Relaxed crystal structures

KSi3P3 (Pbam), relaxed in r2SCAN+rVV10:
{"group": "Pbam", "cell": {"a": 9.834, "b": 18.704, "c": 3.523}, "sites": [["K", "4g", 0.8162, 0.1929, 0], ["Si", "4g", 0.1143, 0.0157, 0], ["Si", "4g", 0.1791, 0.136, 0], ["Si", "4h", 0.4053, 0.0373, 0.5], ["P", "4h", 0.2193, 0.9625, 0.5], ["P", "4h", 0.1116, 0.1992, 0.5], ["P", "4g", 0.411, 0.1133, 0]]}

KGe3P3 (Pbam), relaxed in r2SCAN+rVV10:
{"group": "Pbam", "cell": {"a": 10.194, "b": 18.723, "c": 3.613}, "sites": [["K", "4g", 0.8286, 0.1919, 0], ["Ge", "4g", 0.1142, 0.0172, 0], ["Ge", "4g", 0.1814, 0.1425, 0], ["Ge", "4h", 0.4048, 0.0388, 0.5], ["P", "4h", 0.2197, 0.9617, 0.5], ["P", "4h", 0.1136, 0.2088, 0.5], ["P", "4g", 0.4113, 0.1178, 0]]}

KGe3P3 (Pnma), relaxed in r2SCAN+rVV10:
{"group": "Pnma", "cell": {"a": 9.737, "b": 3.658, "c": 18.809}, "sites": [["K", "4c", 0.25, 0.25, 0.0533], ["Ge", "4c", 0.3509, 0.25, 0.341], ["Ge", "4c", 0.3779, 0.25, 0.7474], ["Ge", "4c", 0.4745, 0.25, 0.8743], ["P", "4c", 0.0031, 0.25, 0.8608], ["P", "4c", 0.1645, 0.25, 0.4167], ["P", "4c", 0.2714, 0.25, 0.225]]}

KGe3P3 (C2/m), relaxed in r2SCAN+rVV10:
{"group": "C2/m", "cell": {"a": 15.625, "b": 3.646, "c": 11.995, "beta": 103.46}, "sites": [["K", "4i", 0.587, 0, 0.3701], ["Ge", "4i", 0.2134, 0, 0.145], ["Ge", "4i", 0.3602, 0, 0.1055], ["Ge", "4i", 0.8599, 0, 0.377], ["P", "4i", 0.6195, 0, 0.0813], ["P", "4i", 0.2566, 0, 0.3417], ["P", "4i", 0.9283, 0, 0.2113]]}

CsGe3P3 (C2/m), relaxed in r2SCAN+rVV10:
{"group": "C2/m", "cell": {"a": 16.092, "b": 3.676, "c": 12.47, "beta": 102.71}, "sites": [["Cs", "4i", 0.5898, 0, 0.3751], ["Ge", "4i", 0.2206, 0, 0.1447], ["Ge", "4i", 0.3589, 0, 0.0926], ["Ge", "4i", 0.8716, 0, 0.3544], ["P", "4i", 0.629, 0, 0.0905], ["P", "4i", 0.2724, 0, 0.3321], ["P", "4i", 0.9289, 0, 0.187]]}

CsGe2SiP3 (C2/m), relaxed in r2SCAN+rVV10:
{"group": "C2/m", "cell": {"a": 16.162, "b": 3.635, "c": 12.31, "beta": 102.46}, "sites": [["Cs", "4i", 0.5882, 0, 0.3705], ["Ge", "4i", 0.2244, 0, 0.1416], ["Si", "4i", 0.3596, 0, 0.0919], ["Ge", "4i", 0.8715, 0, 0.355], ["P", "4i", 0.632, 0, 0.0881], ["P", "4i", 0.2724, 0, 0.3323], ["P", "4i", 0.9257, 0, 0.1814]]}

CsNa2TaP8 (P4/nnc), relaxed in r2SCAN+rVV10:
{"group": "P4/nnc", "origin": 1, "cell": {"a": 8.877, "c": 8.11}, "sites": [["Ta", "2a", 0, 0, 0], ["Cs", "2b", 0, 0, 0.5], ["Na", "4d", 0.5, 0, 0.25], ["P", "16k", 0.2486, 0.1061, 0.0808]]}

RbNa2TaP8 (P4/nnc), relaxed in r2SCAN+rVV10:
{"group": "P4/nnc", "origin": 1, "cell": {"a": 8.963, "c": 7.795}, "sites": [["Ta", "2a", 0, 0, 0], ["Rb", "2b", 0, 0, 0.5], ["Na", "4d", 0.5, 0, 0.25], ["P", "16k", 0.2459, 0.105, 0.0845]]}

CsGe2SiAsP2 (C2/m), relaxed in r2SCAN+rVV10:
{"group": "C2/m", "cell": {"a": 16.491, "b": 3.681, "c": 12.202, "beta": 101.54}, "sites": [["Cs", "4i", 0.5785, 0, 0.3638], ["Ge", "4i", 0.2227, 0, 0.1429], ["Si", "4i", 0.3555, 0, 0.0927], ["Ge", "4i", 0.8709, 0, 0.3597], ["P", "4i", 0.6339, 0, 0.0881], ["As", "4i", 0.2677, 0, 0.3435], ["P", "4i", 0.9191, 0, 0.1809]]}

CsSnGeSiP3 (C2/m), relaxed in r2SCAN+rVV10:
{"group": "C2/m", "cell": {"a": 16.895, "b": 3.715, "c": 12.347, "beta": 100.3}, "sites": [["Cs", "4i", 0.5714, 0, 0.3463], ["Ge", "4i", 0.2214, 0, 0.1422], ["Si", "4i", 0.3521, 0, 0.0935], ["Sn", "4i", 0.8559, 0, 0.3665], ["P", "4i", 0.6368, 0, 0.0849], ["P", "4i", 0.2499, 0, 0.3323], ["P", "4i", 0.9137, 0, 0.1774]]}

RbSnGeSiP3 (C2/m), relaxed in r2SCAN+rVV10:
{"group": "C2/m", "cell": {"a": 16.47, "b": 3.701, "c": 12.101, "beta": 100.78}, "sites": [["Rb", "4i", 0.571, 0, 0.3438], ["Ge", "4i", 0.2186, 0, 0.1431], ["Si", "4i", 0.3539, 0, 0.0986], ["Sn", "4i", 0.8538, 0, 0.3777], ["P", "4i", 0.6316, 0, 0.0823], ["P", "4i", 0.2445, 0, 0.3373], ["P", "4i", 0.9158, 0, 0.1872]]}

RbSnGeSiP3 (Pnma), relaxed in r2SCAN+rVV10:
{"group": "Pnma", "cell": {"a": 9.915, "b": 3.711, "c": 19.548}, "sites": [["Rb", "4c", 0.2165, 0.25, 0.0543], ["Si", "4c", 0.3475, 0.25, 0.3338], ["Ge", "4c", 0.381, 0.25, 0.7496], ["Sn", "4c", 0.4715, 0.25, 0.8819], ["P", "4c", 0.0177, 0.25, 0.8499], ["P", "4c", 0.1954, 0.25, 0.4169], ["P", "4c", 0.2645, 0.25, 0.227]]}

RbSnGeSiP3 (Cmc21), relaxed in r2SCAN+rVV10:
{"group": "Cmc2_1", "cell": {"a": 3.709, "b": 19.946, "c": 9.869}, "sites": [["Rb", "4a", 0, 0.1932, 0.7165], ["Si", "4a", 0, 0.0833, 0.3473], ["Ge", "4a", 0, 0.4994, 0.1175], ["Sn", "4a", 0, 0.6283, 0.0264], ["P", "4a", 0, 0.5985, 0.4828], ["P", "4a", 0, 0.1641, 0.193], ["P", "4a", 0, 0.9785, 0.2638]]}

CsGe2SiP3 (Pnma), relaxed in r2SCAN+rVV10:
{"group": "Pnma", "cell": {"a": 9.818, "b": 3.65, "c": 19.363}, "sites": [["Cs", "4c", 0.2119, 0.25, 0.0442], ["Si", "4c", 0.3045, 0.25, 0.3333], ["Ge", "4c", 0.4192, 0.25, 0.7467], ["Ge", "4c", 0.5074, 0.25, 0.8704], ["P", "4c", 0.0593, 0.25, 0.8536], ["P", "4c", 0.1331, 0.25, 0.4086], ["P", "4c", 0.2291, 0.25, 0.224]]}

RbSnGeSiP3 (I4/m), relaxed in r2SCAN+rVV10:
{"group": "I4/m", "cell": {"a": 20.765, "c": 3.695}, "sites": [["Rb", "8h", 0.6574, 0.7995, 0.5], ["Si", "8h", 0.9072, 0.1761, 0], ["Ge", "8h", 0.5394, 0.6736, 0], ["Sn", "8h", 0.5021, 0.8023, 0], ["P", "8h", 0.6538, 0.6559, 0], ["P", "8h", 0.9194, 0.283, 0], ["P", "8h", 0.9969, 0.1153, 0]]}
